Relaxed surfaces of KSrNb2O6 (P4/mmm)

Miller indices refer to the conventional cell with roughly a = 4.0 Å, c = 8.0 Å. A slab's termination, or an adsorbate's site, needn't be the most stable one. Unless it was free, the lattice is the bulk crystal's, which may come from another functional.

A (001) slab (2 K, 4 Nb, 12 O and 2 Sr atoms), relaxed in r2SCAN with the first 10 atoms held:
20
Lattice="4.018 0 0 0 4.018 0 0 0 29.6079" pbc="T T F"
O 2.009 0 11.725
O 0 2.009 11.725
Nb 2.009 2.009 11.824
K 0 0 13.811
O 2.009 2.009 13.811
Nb 2.009 2.009 15.797
O 2.009 0 15.897
O 0 2.009 15.897
Sr 0 0 17.819
O 2.009 2.009 17.819
O 2.009 0 7.826
O 0 2.009 7.826
Nb 2.009 2.009 7.879
Sr 0 0 9.799
O 2.009 2.009 9.782
O 2.009 0 19.732
O 0 2.009 19.732
Nb 2.009 2.009 19.959
O 2.009 2.009 21.786
K 0 0 21.941

A (100) slab (3 K, 6 Nb, 18 O and 3 Sr atoms), relaxed in r2SCAN with the first 10 atoms held:
30
Lattice="4.018 0 0 0 8.0172 0 0 0 25.6051" pbc="T T F"
K 0 0 11.798
O 2.009 2.086 11.798
Sr 0 4.009 11.798
O 2.009 5.931 11.798
O 2.009 0 13.807
Nb 2.009 1.987 13.807
O 0 2.086 13.807
O 2.009 4.009 13.807
O 0 5.931 13.807
Nb 2.009 6.031 13.807
K 0 0 7.749
O 2.009 2.275 7.854
O 2.009 5.742 7.854
Sr 0 4.009 8.022
O 2.009 0 9.705
Nb 2.009 1.986 9.746
Nb 2.009 6.031 9.746
O 0 2.067 9.793
O 0 5.951 9.793
O 2.009 4.009 9.923
K 0 0 15.836
O 2.009 2.052 15.845
O 2.009 5.966 15.845
Sr 0 4.009 15.901
Nb 2.009 1.987 17.743
Nb 2.009 6.03 17.743
O 0 2.052 17.844
O 2.009 4.009 17.802
O 0 5.965 17.844
O 2.009 0 17.886

A (001) slab (8 K, 16 Nb, 48 O and 8 Sr atoms), relaxed in r2SCAN:
80
Lattice="5.6824 0 0 0 11.3647 0 0 0 31.5944" pbc="T T F"
K 0 0.044 7.649
K 2.841 2.797 7.649
O 2.841 0.158 7.782
O 0 2.683 7.782
Nb 0 2.866 9.58
Nb 2.841 11.34 9.58
O 1.457 4.285 9.738
O 4.225 4.285 9.738
O 1.384 9.921 9.738
O 4.298 9.921 9.738
O 1.421 7.103 9.835
O 4.262 7.103 9.835
O 1.421 1.421 9.911
O 4.262 1.421 9.911
Nb 2.841 5.706 9.929
Nb 0 8.5 9.929
Sr 0 0.1 11.713
Sr 2.841 2.741 11.713
O 0 2.965 11.752
Sr 0 5.597 11.828
O 2.841 5.672 11.788
O 0 8.533 11.788
Sr 2.841 8.609 11.828
O 2.841 11.241 11.752
O 1.421 1.421 13.625
O 4.262 1.421 13.625
O 1.42 4.274 13.743
O 4.262 4.274 13.743
O 1.421 7.103 13.71
O 4.262 7.103 13.71
O 1.421 9.932 13.743
O 4.261 9.932 13.743
Nb 0 2.853 13.756
Nb 2.841 11.353 13.756
Nb 2.841 5.687 13.879
Nb 0 8.518 13.879
K 0 -0.001 15.762
O 2.841 0.041 15.763
O 0 2.8 15.763
K 2.841 2.842 15.762
K 0 5.682 15.833
O 2.841 5.724 15.832
O 0 8.482 15.832
K 2.841 8.524 15.833
Nb 2.841 0.005 17.715
Nb 0 2.836 17.715
Nb 2.841 5.671 17.839
Nb 0 8.535 17.839
O 1.421 1.421 17.884
O 4.262 1.421 17.884
O 1.421 4.25 17.852
O 4.261 4.25 17.852
O 1.42 9.956 17.852
O 4.262 9.956 17.852
O 1.421 7.103 17.969
O 4.262 7.103 17.969
O 0 2.851 19.806
Sr 2.841 2.927 19.766
O 2.841 5.558 19.843
O 0 8.648 19.843
Sr 0 11.279 19.766
O 2.841 11.355 19.806
Sr 0 5.782 19.882
Sr 2.841 8.424 19.882
Nb 2.841 0.023 21.666
Nb 0 2.818 21.666
O 1.421 7.103 21.683
O 4.262 7.103 21.683
O 1.421 1.421 21.759
O 4.262 1.421 21.759
O 1.384 4.239 21.856
O 4.298 4.239 21.856
O 1.457 9.967 21.856
O 4.225 9.967 21.856
Nb 2.841 5.657 22.014
Nb 0 8.549 22.014
O 2.841 5.841 23.813
O 0 8.365 23.813
K 0 5.726 23.946
K 2.841 8.48 23.946
